Relaxed structures: amorphous SiO2/HfO2 with an oxide layer of 75% Y and 25% Sn

Each slab has the added oxide between SiO2 below and HfO2 above. Learned potentials melted, quenched and relaxed it. DFT then relaxed only its middle, for up to 12 steps.

A slab (Hf24O109Si24Sn2Y6), relaxed in r2SCAN:
165
Lattice="10.5 0 0 0 10.5 0 0 0 29" pbc="T T F"
O 4.412 6.795 5.156
O 7.144 5.593 5.257
O 6.762 8.245 5.295
O 9.366 8.758 5.304
O 7.743 0.365 5.49
O 1.712 7.989 5.486
O 9.973 4.476 5.738
O 1.966 5.513 5.692
Si 6.051 6.814 5.671
Si 2.872 6.86 5.876
Si 7.913 9.271 5.884
O 7.751 3.126 6.035
Si 8.308 4.665 6.061
Si 0.274 8.526 6.124
O 5.55 1.588 6.165
Si 7.18 1.645 6.365
Si 0.908 4.649 6.598
O 0.64 10.018 6.615
O 3.124 0.401 6.716
O 1.903 3.441 7.121
Si 4.538 0.977 7.283
O 5.881 6.712 7.283
O 10.245 7.582 7.323
O 8.402 5.485 7.458
O 3.268 7.054 7.454
O 7.734 9.245 7.533
Si 1.796 0.036 7.586
O 4.245 4.676 7.658
O 7.498 1.3 7.943
O 0.429 5.288 8.03
Si 4.544 6.226 8.041
Si 3.195 3.532 8.133
Si 9.655 6.299 8.108
O 5.365 10.351 8.134
O 4.045 2.17 8.241
O 1.057 1.199 8.481
Si 6.973 10.341 8.492
O 2.264 9.379 8.632
O 6.437 4.487 9.456
O 9.071 6.804 9.49
O 4.726 6.478 9.621
O 2.842 3.882 9.695
Y 7.977 3.146 9.851
Si 0.519 1.194 10.01
O 7.364 10.082 10.008
O 9.865 2.241 10.238
Si 1.761 9.224 10.196
O 0.379 10.103 10.314
Si 5.747 5.508 10.467
O 1.356 7.811 10.874
O 1.662 1.692 11.042
Si 8.547 6.323 10.962
O 2.996 9.974 10.995
O 9.01 4.761 11.062
O 7.046 1.851 11.241
Si 3.444 3.712 11.214
O 6.926 6.411 11.162
O 4.079 2.128 11.411
Si 7.449 0.294 11.489
O 4.789 4.622 11.48
Si 2.934 0.937 11.695
O 9.348 7.335 11.931
O 8.857 0.106 12.192
Si 0.432 7.593 12.272
Y 0.186 3.924 12.359
O 2.368 3.917 12.357
O 6.167 10.329 12.408
O 0.95 6.277 13.043
O 0.646 8.985 13.129
Y 5.693 2.2 13.183
O 2.908 0.725 13.269
O 0.402 2.07 13.516
O 7.151 3.606 13.512
Sn 10.013 0.187 13.82
O 7.271 8.543 13.948
Si 6.013 9.552 13.886
O 4.584 8.909 14.075
O 9.573 4.554 14.159
Si 7.986 4.458 14.592
Y 2.515 9.156 14.568
O 7.386 5.983 14.669
O 6.087 0.453 14.82
Hf 2.046 1.983 14.781
O 4.179 2.422 14.817
Si 7.932 7.48 15.016
O 1.011 0.238 15.145
O 9.534 7.43 15.12
O 8.717 0.267 15.206
Y 0.529 5.889 15.256
O 1.825 3.719 15.808
O 2.133 7.426 15.837
O 7.885 3.734 16.032
O 3.097 0.282 16.185
Hf 4.872 1.241 16.282
O 7.327 8.037 16.436
Y 7.778 0.183 17.015
O 5.532 10.053 17.437
O 6.136 2.256 17.553
O 3.565 5.546 17.639
O 1.014 5.62 17.614
O 3.596 2.169 17.741
O 8.893 5.636 17.703
O 1.038 2.075 17.763
Hf 2.336 7.207 17.794
Hf 2.367 3.891 17.857
O 1.396 9.133 17.904
Sn 2.196 0.47 18.032
Hf 7.653 3.804 17.987
O 6.401 5.578 17.959
O 8.687 1.867 18.168
Hf 7.741 7.216 18.191
O 8.77 9.26 18.3
O 3.943 7.656 18.953
Hf 4.904 5.684 19.212
Hf 5.02 2.21 19.335
Hf 10.227 2.251 19.304
Hf 10.242 5.582 19.265
Hf 10.391 8.938 19.337
Hf 5.12 9.36 19.267
O 3.623 0.248 19.422
O 3.828 3.925 19.477
O 9.079 3.937 19.528
O 1.125 3.894 19.63
O 0.732 0.378 19.727
O 1.186 7.269 19.669
O 9.177 7.259 19.67
O 6.36 7.561 19.693
O 6.273 0.475 19.838
O 6.352 3.76 19.752
O 5.166 2.143 21.427
O 10.419 2.142 21.403
O 5.165 5.642 21.425
O 10.418 5.641 21.403
O 5.165 9.142 21.427
O 10.418 9.141 21.403
O 2.447 2.135 21.612
O 7.692 2.144 21.61
O 2.446 5.637 21.609
O 7.692 5.642 21.611
O 2.447 9.137 21.612
O 7.69 9.143 21.613
Hf 1.333 0.386 21.891
Hf 6.577 0.393 21.908
Hf 1.333 3.886 21.888
Hf 6.577 3.892 21.909
Hf 1.332 7.387 21.888
Hf 6.577 7.391 21.908
Hf 3.913 2.136 23.01
Hf 9.17 2.141 22.99
Hf 3.912 5.636 23.008
Hf 9.17 5.64 22.99
Hf 3.913 9.136 23.01
Hf 9.169 9.141 22.99
O 2.764 0.386 23.431
O 5.208 0.39 23.382
O 8.021 0.394 23.425
O 10.46 0.391 23.358
O 2.765 3.886 23.425
O 5.208 3.89 23.384
O 8.023 3.893 23.426
O 10.463 3.888 23.358
O 2.765 7.386 23.426
O 5.208 7.388 23.383
O 8.023 7.391 23.425
O 10.462 7.392 23.357

A slab (Hf24O109Si24Sn2Y6), relaxed in r2SCAN:
165
Lattice="10.5 0 0 0 10.5 0 0 0 29" pbc="T T F"
O 4.008 6.889 5.151
O 0.987 2.714 5.289
O 1.86 5.415 5.278
O 1.375 8.033 5.335
O 0.278 0.039 5.482
O 5.607 4.732 5.521
O 6.736 7.254 5.536
Si 2.464 6.873 5.748
O 9.162 8.438 5.689
Si 5.41 6.345 5.845
O 5.872 1.86 5.872
Si 0.933 4.253 5.911
O 9.908 4.815 6.016
Si 0.179 8.973 5.988
Si 1.073 1.298 6.141
O 6.916 9.828 6.135
Si 6.163 3.413 6.339
Si 7.649 8.38 6.327
O 2.594 0.757 6.362
O 7.766 3.491 6.357
Si 6.219 0.589 6.869
Si 8.824 4.387 7.157
O 1.383 4.031 7.44
O 5.21 6.527 7.444
O 2.664 7.051 7.368
O 4.829 0.07 7.565
O 0.377 8.959 7.587
O 0.527 1.597 7.671
Si 3.307 0.58 7.817
O 5.564 3.476 7.839
O 8.032 5.595 7.837
O 7.77 8.082 7.937
O 7.292 1.156 7.981
Si 3.836 6.4 8.295
O 3.392 2.081 8.44
Si 0.557 3.048 8.419
O 9.531 3.603 8.397
O 3.46 4.846 8.418
Si 4.21 3.451 8.703
O 2.446 10.055 8.779
Si 8.052 6.828 8.899
Si 1.11 9.202 8.995
Si 7.309 1.49 9.585
O 9.484 6.83 9.636
O 4.29 6.802 9.811
O 1.368 7.84 9.835
O 0.193 10.093 9.95
O 0.972 2.921 9.952
O 7.093 3.065 10.02
O 6.919 6.934 10.031
O 6.082 0.671 10.303
O 8.651 1.041 10.335
O 4.506 3.482 10.269
O 1.052 5.391 10.61
Si 0.317 6.816 10.562
Si 5.555 6.674 10.87
Si 5.916 3.634 10.986
Si 9.839 0.265 11.087
O 3.666 1.038 11.238
Si 0.659 3.929 11.246
O 6.03 5.15 11.492
Si 5.211 1.001 11.622
O 9.648 4.012 11.773
O 0.154 1.312 12.068
O 10.43 7.247 12.083
O 5.201 7.593 12.109
O 5.799 2.507 12.194
O 1.773 3.432 12.328
O 9.344 9.756 12.26
Sn 2.176 1.495 12.466
O 2.078 9.937 12.701
O 5.494 0.128 12.958
Sn 0.657 8.637 13.267
Y 8.446 4.725 13.4
Y 4.022 8.875 13.354
Y 9.26 0.823 13.894
O 2.206 7.56 13.979
O 3.275 1.74 14.098
O 7.965 2.693 14.35
Y 5.796 1.806 14.458
O 10.147 4.922 14.64
O 6.7 5.191 14.579
O 10.368 9.632 14.797
O 10.481 2.227 15.123
O 4.587 3.627 15.088
O 4.219 8.621 15.504
O 7.602 0.56 15.592
Si 0.228 3.789 15.567
Si 5.752 4.599 15.7
Y 2.999 6.777 15.854
Hf 3.05 2.258 16.033
O 2.535 0.262 16.149
O 1.749 3.986 16.139
O 4.891 1.167 16.41
O 7.123 7.906 16.423
Hf 8.377 2.401 16.473
O 6.585 3.47 16.64
O 5.077 5.761 16.637
Y 0.628 9.983 16.875
O 9.867 3.768 17.028
O 1.353 7.687 16.966
Hf 7.679 9.616 17.089
Hf 3.946 9.77 17.232
O 9.479 0.875 17.378
O 9.439 8.679 17.58
O 3.959 3.404 17.673
O 1.614 1.851 17.863
Hf 5.865 7.254 17.882
O 3.794 7.724 17.865
O 5.841 9.388 17.979
Hf 5.469 2.169 18.191
O 7.489 1.929 18.337
Hf 1.055 3.706 18.449
O 2.211 5.482 18.602
O 2.26 9.624 18.61
Hf 1.924 7.565 18.791
O 4.127 0.789 18.872
O 7.478 6.949 19.017
O 8.043 9.908 19.334
Hf 9.085 1.125 19.396
Hf 3.934 4.633 19.41
Hf 8.962 8.05 19.397
Hf 2.279 1.075 19.648
O 10.258 2.903 19.73
O 4.994 6.282 19.679
O 0.188 6.991 19.75
O 0.253 10.478 19.842
O 2.412 3.127 19.888
O 5.339 3.216 19.877
O 3.901 1.338 21.494
O 9.152 1.341 21.483
O 3.901 4.837 21.494
O 9.155 4.843 21.48
O 3.897 8.345 21.495
O 9.151 8.351 21.48
O 1.183 1.342 21.686
O 6.429 1.339 21.688
O 1.183 4.839 21.682
O 6.429 4.842 21.68
O 1.18 8.343 21.687
O 6.427 8.342 21.681
Hf 0.068 3.09 21.965
Hf 5.316 3.09 21.974
Hf 0.07 6.591 21.963
Hf 5.315 6.591 21.975
Hf 0.067 10.094 21.968
Hf 5.312 10.091 21.977
Hf 2.653 1.338 23.08
Hf 7.907 1.34 23.07
Hf 2.652 4.837 23.078
Hf 7.905 4.842 23.065
Hf 2.651 8.34 23.081
Hf 7.904 8.342 23.066
O 9.2 3.092 23.436
O 9.202 6.594 23.433
O 9.2 10.094 23.443
O 1.505 3.091 23.501
O 3.949 3.086 23.45
O 6.76 3.094 23.496
O 1.507 6.588 23.496
O 3.95 6.589 23.45
O 6.761 6.593 23.494
O 1.505 10.092 23.501
O 3.948 10.09 23.456
O 6.759 10.089 23.499

A slab (Hf24O109Si24Sn2Y6), relaxed in r2SCAN:
165
Lattice="10.5 0 0 0 10.5 0 0 0 29" pbc="T T F"
O 7.545 0.778 5.133
O 10.329 0.141 5.25
O 1.851 8.677 5.361
O 4.796 1.503 5.477
O 2.276 0.732 5.627
O 6.737 3.185 5.646
O 2.401 5.958 5.579
Si 8.825 0.057 5.862
Si 6.364 1.635 5.891
O 4.416 7.71 5.863
O 8.548 8.969 5.857
Si 2.773 7.508 6.015
Si 1.202 10.078 5.955
O 2.776 3.269 6.137
O 6.147 5.694 6.057
Si 3.366 1.736 6.244
Si 2.027 4.667 6.547
O 0.393 4.509 6.593
Si 6.69 4.343 6.758
O 9.346 6.672 6.798
Si 5.548 6.995 6.819
Si 8.456 7.984 7.123
O 8.212 4.478 7.301
O 6.854 7.806 7.331
O 8.913 0.657 7.394
Si 9.656 5.201 7.409
O 6.475 1.238 7.473
O 0.888 9.844 7.545
O 2.497 7.604 7.614
O 3.584 1.217 7.76
O 5.593 3.934 7.9
O 2.55 5.073 8.035
O 4.798 6.534 8.179
O 9.142 8.653 8.427
Si 7.773 1.135 8.456
Si 3.217 6.475 8.525
Si 0.05 9.358 8.848
O 10.115 5.268 8.956
O 7.513 2.624 9.222
Si 6.017 3.31 9.342
Si 3.61 1.389 9.362
O 7.862 0.156 9.724
O 10.354 0.141 9.82
O 4.931 2.217 9.769
O 0.784 8.247 9.79
O 3.768 10.399 9.952
O 2.354 2.092 10.118
O 3.377 6.247 10.143
O 5.75 4.58 10.351
Si 10.077 4.976 10.566
Si 9.061 10.441 10.812
O 0.843 4.049 10.858
Si 4.368 5.223 10.968
Si 0.032 7.949 11.212
Si 2.092 3.152 11.337
O 8.783 4.263 11.328
O 10.064 6.42 11.269
O 4.78 8.47 11.296
O 9.202 8.888 11.334
Si 4.61 10.088 11.294
O 6.051 0.23 11.457
O 3.476 3.999 11.486
O 9.175 0.878 12.093
O 4.964 6.06 12.259
O 1.06 8.252 12.423
O 3.86 0.092 12.665
Si 4.811 7.671 12.662
O 1.806 2.565 12.827
Si 8.389 3.862 12.842
O 1.68 5.71 13.005
O 7.406 2.602 13.156
Y 5.963 1.03 13.374
Si 1.873 7.227 13.403
O 3.417 7.743 13.463
O 9.675 3.328 13.752
O 7.691 4.985 13.835
O 5.976 7.881 13.764
Hf 9.179 1.198 14.058
Y 2.545 0.921 14.2
O 7.605 0.046 14.497
Y 1.309 4.25 14.48
Y 5.594 5.65 14.5
O 0.149 0.027 14.676
O 4.582 1.675 14.899
O 3.663 4.709 14.852
O 1.351 7.408 14.92
Y 7.36 8.591 15.501
O 9.888 5.154 15.639
O 2.203 2.571 15.724
Hf 8.232 4.012 15.692
Sn 0.72 8.959 15.92
O 8.89 2.156 16.002
O 2.431 10.1 16.004
Hf 4.089 3.22 16.121
O 6.156 4.079 16.051
O 9.363 8.01 16.094
O 6.452 6.769 16.245
Sn 9.844 6.308 17.292
O 4.033 4.689 17.639
O 8.152 4.969 17.602
O 1.101 7.468 17.575
O 7.469 9.872 17.577
O 0.524 9.98 17.694
Hf 2.584 0.584 17.782
O 4.247 1.817 17.752
O 0.809 4.907 17.804
Hf 5.769 5.783 17.899
O 4.192 7.097 17.919
O 4.374 9.8 17.872
Y 9.413 1.03 17.954
Hf 5.899 0.673 18.155
Hf 2.533 5.972 18.324
O 1.28 1.983 18.366
O 7.204 2.135 18.377
O 9.364 7.552 18.895
O 6.226 7.539 19.191
Hf 0.745 8.709 19.331
Hf 0.703 3.602 19.399
Hf 7.931 3.78 19.394
Hf 4.287 8.508 19.36
Hf 7.801 8.745 19.375
O 9.499 2.445 19.476
O 2.428 10.063 19.615
O 6.232 4.855 19.666
O 2.459 7.521 19.702
O 9.485 9.996 19.801
O 6.063 10.146 19.843
O 2.359 4.773 19.871
O 9.574 4.903 19.879
O 0.77 3.643 21.482
O 4.272 3.643 21.48
O 7.774 3.645 21.478
O 0.764 8.895 21.475
O 4.273 8.893 21.475
O 7.783 8.895 21.475
O 0.771 0.922 21.669
O 4.272 0.918 21.671
O 7.774 0.921 21.666
O 0.769 6.169 21.671
O 4.27 6.168 21.672
O 7.771 6.171 21.667
Hf 2.518 5.054 21.965
Hf 6.021 5.055 21.961
Hf 9.519 5.052 21.962
Hf 2.519 10.307 21.958
Hf 6.024 10.306 21.956
Hf 9.522 10.303 21.96
Hf 0.771 2.388 23.064
Hf 4.272 2.39 23.061
Hf 7.774 2.388 23.06
Hf 0.768 7.642 23.059
Hf 4.271 7.641 23.058
Hf 7.773 7.641 23.058
O 2.521 3.683 23.437
O 6.023 3.683 23.433
O 9.517 3.68 23.436
O 2.517 8.934 23.426
O 6.024 8.933 23.426
O 9.522 8.932 23.438
O 2.521 1.242 23.485
O 6.023 1.241 23.484
O 9.521 1.238 23.487
O 2.52 6.494 23.487
O 6.021 6.493 23.485
O 9.518 6.489 23.487

A slab (Hf24O109Si24Sn2Y6), relaxed in r2SCAN:
165
Lattice="10.5 0 0 0 10.5 0 0 0 29" pbc="T T F"
O 3.939 5.173 5.145
O 6.318 6.711 5.122
O 8.316 8.392 5.301
O 9.181 1.003 5.442
O 1.421 1.264 5.376
O 1.202 4.577 5.44
O 3.978 0.631 5.577
O 8.992 4.563 5.639
O 10.44 6.802 5.648
O 5.67 9.144 5.609
O 0.269 9.429 5.577
O 6.534 1.057 5.801
Si 5.37 5.598 5.814
Si 6.825 8.054 5.883
Si 0.126 0.5 5.96
O 6.305 4.277 5.97
Si 2.709 4.539 6.033
Si 9.786 8.22 6.007
Si 10.389 5.257 6.121
Si 2.78 1.459 6.245
Si 5.329 0.082 6.251
O 3.137 3.019 6.33
Si 7.97 1.132 6.524
Si 7.769 4.099 6.628
O 8.038 2.604 7.159
O 4.993 6.322 7.214
O 2.613 5.385 7.417
O 7.034 8.044 7.512
O 0.086 0.824 7.572
O 9.595 8.329 7.622
O 8.042 10.459 7.635
O 2.591 0.856 7.746
O 10.423 5.112 7.756
O 5.168 0.045 7.874
O 7.86 4.992 7.978
Si 8.206 8.943 8.201
Si 3.793 6.082 8.258
Si 1.27 0.757 8.673
Si 9.235 4.966 8.848
O 3.203 7.503 8.842
O 1.53 9.691 9.261
Si 4.999 0.381 9.422
O 4.315 5.119 9.426
O 9.364 3.639 9.736
O 9.109 6.319 9.752
Si 2.781 8.784 9.769
O 1.227 1.791 9.856
O 4.432 1.836 9.862
O 8.295 8.955 9.887
O 6.499 0.292 9.959
O 4.068 9.725 10.04
O 8.854 1.134 10.686
Si 8.961 7.479 10.839
Si 7.768 10.461 10.842
Si 4.313 5.219 11.024
Si 9.152 2.748 11.109
O 2.538 8.171 11.294
Si 4.336 2.367 11.408
O 10.298 8.057 11.396
Si 1.331 1.795 11.515
O 4.964 3.873 11.587
O 4.852 6.69 11.559
O 2.814 5.496 11.679
O 2.79 2.463 11.855
O 0.086 2.759 11.887
O 7.982 3.319 11.993
O 7.861 7.186 11.965
O 1.235 0.346 12.12
Si 3.328 7.006 12.138
O 5.326 1.501 12.316
O 7.347 9.943 12.282
Y 0.897 8.96 12.94
Sn 7.788 8.325 13.601
O 3.107 7.277 13.675
Sn 5.463 0.294 13.846
Y 7.144 3.44 13.947
O 9.44 9.377 13.962
O 3.531 0.037 14.133
O 6.088 9.034 14.415
O 5.838 5.163 14.481
O 8.919 2.36 14.836
O 6.471 1.561 14.917
O 1.144 2.21 14.872
O 0.689 7.826 14.94
Y 3.792 5.126 15.111
O 7.899 7.165 15.221
O 10.449 4.467 15.274
Si 10.313 2.856 15.507
Hf 2.729 1.306 15.56
O 3.788 3.022 15.609
Y 3.015 8.399 15.699
Hf 10.092 9.386 15.923
O 1.408 10.182 15.904
Hf 0.301 6.183 16.214
O 7.438 3.929 16.315
Hf 6.618 5.763 16.318
O 4.802 7.195 16.323
O 2.28 6.147 16.362
O 8.313 10.298 16.427
O 4.253 10.055 16.642
Hf 7.805 1.858 16.652
Y 6.372 8.955 16.781
O 10.037 2.151 17.032
O 4.87 4.925 17.225
O 10.282 8.014 17.371
O 2.828 1.626 17.602
O 5.87 1.764 17.557
O 7.114 7.077 17.741
O 10.379 5.229 17.844
Hf 4.23 3.106 17.9
O 2.741 8.32 17.968
Hf 3.567 6.405 18.332
Hf 3.165 10.242 18.372
O 2.726 4.385 18.621
O 8.135 1.563 18.734
O 6.711 9.632 18.844
O 1.193 10.339 18.806
Hf 10.138 1.25 19.077
Hf 0.477 8.279 19.315
Hf 6.236 1.053 19.426
Hf 0.911 4.803 19.393
O 1.786 6.645 19.494
O 4.867 2.748 19.725
O 4.832 6.744 19.73
O 10.317 3.073 19.831
Y 7.232 7.724 19.753
O 4.459 10.384 19.812
O 9.591 6.917 19.89
O 9.588 9.92 19.883
O 0.667 1.341 21.494
O 5.918 1.342 21.496
O 5.918 4.847 21.496
O 0.668 4.851 21.492
O 0.669 8.348 21.493
O 5.918 8.348 21.496
O 3.39 1.351 21.69
O 8.64 1.352 21.69
O 3.391 4.851 21.691
O 8.639 4.851 21.688
O 3.39 8.35 21.689
O 8.642 8.349 21.689
Hf 4.505 3.101 21.982
Hf 9.753 3.102 21.979
Hf 4.505 6.602 21.979
Hf 9.756 6.601 21.977
Hf 4.506 10.1 21.979
Hf 9.756 10.101 21.977
Hf 1.92 1.348 23.078
Hf 7.17 1.348 23.08
Hf 1.919 4.85 23.078
Hf 7.17 4.85 23.08
Hf 1.92 8.349 23.078
Hf 7.172 8.349 23.079
O 0.627 3.102 23.448
O 3.067 3.1 23.506
O 5.877 3.1 23.454
O 8.318 3.101 23.506
O 0.626 6.602 23.45
O 3.067 6.599 23.504
O 5.877 6.604 23.452
O 8.319 6.598 23.504
O 0.626 10.1 23.45
O 3.067 10.1 23.503
O 5.878 10.101 23.452
O 8.318 10.099 23.502

A slab (Hf24O109Si24Sn2Y6), relaxed in r2SCAN:
165
Lattice="10.5 0 0 0 10.5 0 0 0 30" pbc="T T F"
O 1.486 5.811 5.485
O 2.027 2.975 5.741
O 1.448 0.438 5.779
O 0.643 8.482 5.841
O 9.312 0.175 6.16
O 3.98 1.221 6.156
O 10.128 4.132 6.238
Si 1.259 4.335 6.198
O 6.756 0.891 6.322
Si 1.515 7.2 6.394
O 5.111 9.277 6.402
Si 0.287 9.986 6.401
Si 2.407 1.551 6.474
O 3.102 7.544 6.608
Si 5.26 0.381 6.727
Si 8.188 0.898 7.134
Si 4.492 8.036 7.286
O 7.865 5.227 7.414
O 8.543 2.497 7.46
Si 9.067 4.085 7.493
O 5.612 6.841 7.481
O 1.867 4.511 7.701
O 0.76 6.857 7.8
O 0.387 9.993 8.024
O 2.063 1.444 8.105
O 5.217 0.581 8.327
Si 6.961 6.324 8.28
O 8.077 10.421 8.479
Si 0.943 5.465 8.621
O 10.018 4.666 8.744
O 7.754 7.709 8.713
O 4.125 8.691 8.742
Si 0.948 0.635 9.025
Si 7.755 9.157 9.431
Si 4.861 9.972 9.436
O 6.67 5.403 9.619
O 10.454 1.729 9.847
O 1.522 5.782 10.074
O 6.283 9.43 10.05
O 1.623 10.191 10.134
O 8.417 3.491 10.462
O 8.978 9.023 10.464
O 4.073 0.155 10.653
Si 7.14 4.459 10.876
Si 9.755 2.738 10.961
O 6.042 3.371 11.365
O 0.338 3.921 11.432
Si 0.639 5.564 11.416
O 9.893 6.591 11.395
Si 2.662 10.317 11.358
Si 9.443 8.153 11.745
O 4.71 6.771 12.059
O 3.62 3.564 12.189
O 7.433 5.402 12.159
O 2.849 9.016 12.325
O 2.034 0.921 12.361
O 9.493 2.021 12.421
O 0.107 8.881 12.505
Si 5.082 3.119 12.649
O 1.638 5.708 12.672
O 8.106 8.178 12.682
Sn 3.04 7.087 13.023
Y 1.927 2.976 13.111
O 5.133 1.613 13.234
Sn 5.974 6.015 13.356
O 5.458 4.153 13.933
Y 1.222 9.903 13.915
Si 9.523 2.226 14.064
Si 7.763 8.485 14.211
O 10.425 3.622 14.257
O 1.972 7.871 14.518
O 6.688 9.669 14.511
O 10.45 1.058 14.684
O 8.055 2.465 14.709
O 4.141 6.495 14.716
O 6.945 7.105 14.691
Hf 4.978 0.401 14.801
O 2.968 0.69 15.025
O 2.323 4.017 15.162
O 8.933 8.57 15.323
Si 0.759 4.198 15.606
O 4.551 9.143 15.936
O 5.861 1.629 16.035
Si 7.18 2.576 16.109
O 0.144 5.583 16.069
Y 4.367 4.784 16.161
Hf 3.039 7.926 16.19
O 6.647 4.076 16.503
O 1.431 9.099 16.627
O 0.522 2.971 16.68
Y 6.488 8.289 16.734
Y 1.622 0.849 16.817
Y 10.173 7.544 16.787
O 2.682 6.214 17.187
O 5.594 6.351 17.172
O 8.201 2.177 17.291
O 8.198 7.068 17.831
Hf 9.769 2.829 18.209
Hf 7.104 5.307 18.171
O 3.024 1.053 18.323
O 7.661 9.606 18.328
O 0.02 0.976 18.49
O 4.091 4.391 18.63
O 5.201 8.94 18.582
O 9.069 4.673 18.692
O 1.11 4.148 19.063
Hf 2.555 5.591 19.089
O 10.371 7.924 19.064
Si 6.365 9.956 19.229
O 5.692 0.873 19.488
O 6.705 3.9 19.546
O 2.831 7.683 19.472
O 6.544 6.626 19.774
Hf 8.29 7.881 19.781
Hf 3.757 0.773 20.037
Hf 4.894 7.814 20.313
Hf 10.374 0.616 20.419
Hf 5.041 4.138 20.392
Hf 10.255 4.73 20.43
O 9.713 2.631 20.534
Hf 1.158 8.106 20.534
O 1.567 10.16 20.497
O 6.694 9.066 20.579
O 1.262 6.069 20.724
O 4.045 5.92 20.82
O 3.837 2.602 20.895
O 9.036 6.285 20.917
O 9.303 9.523 20.861
O 3.999 9.507 20.989
O 10.442 0.858 22.538
O 5.199 4.351 22.548
O 10.444 4.356 22.542
O 10.446 7.852 22.543
O 5.195 0.849 22.55
O 5.199 7.843 22.553
O 2.668 0.844 22.734
O 7.914 0.859 22.742
O 2.668 4.343 22.736
O 7.917 4.361 22.747
O 2.672 7.842 22.741
O 7.917 7.855 22.745
Hf 3.785 2.595 23.027
Hf 9.03 2.608 23.027
Hf 3.787 6.092 23.031
Hf 9.032 6.107 23.031
Hf 3.785 9.595 23.032
Hf 9.029 9.608 23.025
Hf 1.195 0.846 24.122
Hf 6.446 0.854 24.136
Hf 1.196 4.344 24.125
Hf 6.446 4.354 24.138
Hf 1.197 7.844 24.127
Hf 6.448 7.851 24.14
O 2.344 2.592 24.549
O 5.152 2.603 24.505
O 10.402 2.604 24.498
O 2.341 6.091 24.55
O 5.149 6.095 24.513
O 10.4 6.102 24.504
O 2.34 9.594 24.549
O 5.149 9.601 24.511
O 10.399 9.607 24.496
O 7.595 2.605 24.558
O 7.594 6.107 24.563
O 7.592 9.605 24.555

A slab (Hf24O109Si24Sn2Y6), relaxed in r2SCAN:
165
Lattice="10.5 0 0 0 10.5 0 0 0 29" pbc="T T F"
O 1.109 0.936 5.135
O 3.78 10.468 5.056
O 9.047 0.356 5.346
O 6.567 9.819 5.315
O 8.426 7.992 5.473
Si 2.573 0.771 5.816
Si 8.095 9.594 5.847
Si 10.237 1.318 5.97
O 10.096 2.97 5.98
O 6.473 6.124 5.972
Si 5.128 10.182 5.98
O 3.135 2.263 6.154
O 8.878 5.301 6.219
Si 7.968 6.648 6.329
O 5.051 3.951 6.5
O 5.435 1.147 6.662
Si 9.962 4.317 6.942
O 4.681 8.892 6.866
Si 4.541 2.48 6.95
Si 5.628 5.337 7.123
O 0.673 5.413 7.222
O 2.347 10.496 7.252
O 10.433 0.871 7.525
O 8.275 9.634 7.46
O 2.32 7.533 7.641
O 4.578 6.407 7.73
O 7.896 7.128 7.898
Si 3.906 7.888 7.879
Si 0.96 6.769 8.116
O 10.276 7.886 8.104
O 6.603 4.826 8.321
Si 1.273 0.52 8.356
O 9.624 3.639 8.389
Si 8.754 8.41 8.412
O 4.354 2.448 8.557
O 1.869 1.786 9.15
O 4.053 8.526 9.351
O 0.961 9.917 9.491
Si 3.158 2.658 9.589
O 2.607 4.179 9.584
O 1.12 6.293 9.679
Si 9.381 3.334 9.934
O 8.49 8.867 9.917
Si 6.713 4.847 9.959
O 9.499 1.75 10.29
O 7.89 3.77 10.348
Si 1.48 4.933 10.467
O 7.356 6.246 10.508
O 0.15 4.017 10.727
O 5.326 4.539 10.749
O 3.693 2.216 11.029
Si 4.011 8.473 10.978
Si 1.126 9.654 11.068
O 3.881 6.946 11.434
Si 8.878 8.952 11.472
O 2.594 9.215 11.467
O 10.471 8.64 11.578
O 5.234 9.206 11.655
Si 9.659 1.225 11.807
O 0.71 0.552 11.916
O 2.102 5.022 11.988
Si 8.004 6.368 11.998
O 8.62 10.466 12.052
Sn 4.149 5.226 12.248
O 9.477 5.891 12.244
O 6.195 1.773 12.367
Si 4.62 2.085 12.364
O 7.936 7.992 12.362
O 9.527 2.367 12.898
O 6.929 5.52 12.903
O 3.929 0.822 13.134
O 4.224 3.442 13.259
Y 5.972 10.214 13.322
Y 0.227 4.625 13.492
Y 1.913 1.012 13.965
O 4.764 6.003 14.16
Si 6.302 5.415 14.366
Y 7.939 2.461 14.484
O 1.172 3.004 14.72
O 8.875 4.502 14.779
O 6.043 1.348 15.022
O 6.263 3.963 15.029
O 1.225 5.829 15.122
O 5.577 8.982 15.223
O 8.794 0.551 15.257
O 1.617 9.707 15.337
O 6.883 6.479 15.449
O 3.182 1.466 15.646
Hf 4.598 2.855 15.685
O 9.73 7.572 15.682
Sn 5.035 7.288 16.038
Hf 1.199 7.699 15.963
Hf 8.829 5.951 16.177
Hf 1.457 3.956 16.565
O 3.48 4.268 16.576
O 3.195 7.24 16.64
Y 5.889 0.051 16.785
Si 9.063 0.392 16.825
Hf 2.026 0.436 17.051
O 10.189 4.86 17.15
O 3.797 10.017 17.333
O 10.499 10.294 17.341
O 8.821 1.924 17.402
O 5.264 2.181 17.428
O 1.401 2.237 17.509
O 8.008 9.89 17.601
O 5.555 6.342 17.789
O 0.862 7.686 17.949
O 8.343 6.096 18.18
O 1.601 4.992 18.586
Y 3.47 5.864 18.604
O 5.777 9.327 18.613
Hf 10.355 5.818 19.025
O 1.972 10.154 19.046
Hf 0.226 9.337 19.217
Hf 8.647 2.419 19.303
O 7.112 3.766 19.251
Hf 3.906 9.516 19.274
Hf 5.443 2.525 19.39
Hf 6.718 5.915 19.362
O 7.016 1.165 19.551
Hf 7.412 9.569 19.633
O 9.439 0.399 19.82
O 4.556 4.311 19.786
O 4.338 0.857 19.922
O 9.624 4.133 19.866
O 3.923 7.625 19.876
O 9.781 7.715 19.897
O 7.173 7.662 20.038
O 0.477 2.438 21.495
O 5.73 2.439 21.501
O 0.48 5.935 21.494
O 5.729 5.94 21.502
O 0.479 9.436 21.495
O 5.732 9.436 21.5
O 3.204 2.441 21.697
O 8.45 2.44 21.689
O 3.203 5.942 21.696
O 8.452 5.942 21.688
O 3.202 9.443 21.697
O 8.454 9.44 21.689
Hf 4.318 0.691 21.988
Hf 9.567 0.691 21.977
Hf 4.319 4.193 21.986
Hf 9.567 4.19 21.975
Hf 4.316 7.693 21.988
Hf 9.568 7.691 21.976
Hf 1.731 2.44 23.081
Hf 6.984 2.438 23.083
Hf 1.73 5.938 23.082
Hf 6.986 5.941 23.083
Hf 1.729 9.439 23.083
Hf 6.986 9.437 23.083
O 0.437 4.191 23.45
O 0.438 0.69 23.45
O 2.878 0.691 23.512
O 5.692 0.689 23.458
O 8.133 0.689 23.505
O 2.879 4.191 23.509
O 5.691 4.193 23.458
O 8.131 4.191 23.502
O 0.437 7.69 23.45
O 2.876 7.691 23.511
O 5.69 7.695 23.457
O 8.134 7.689 23.506
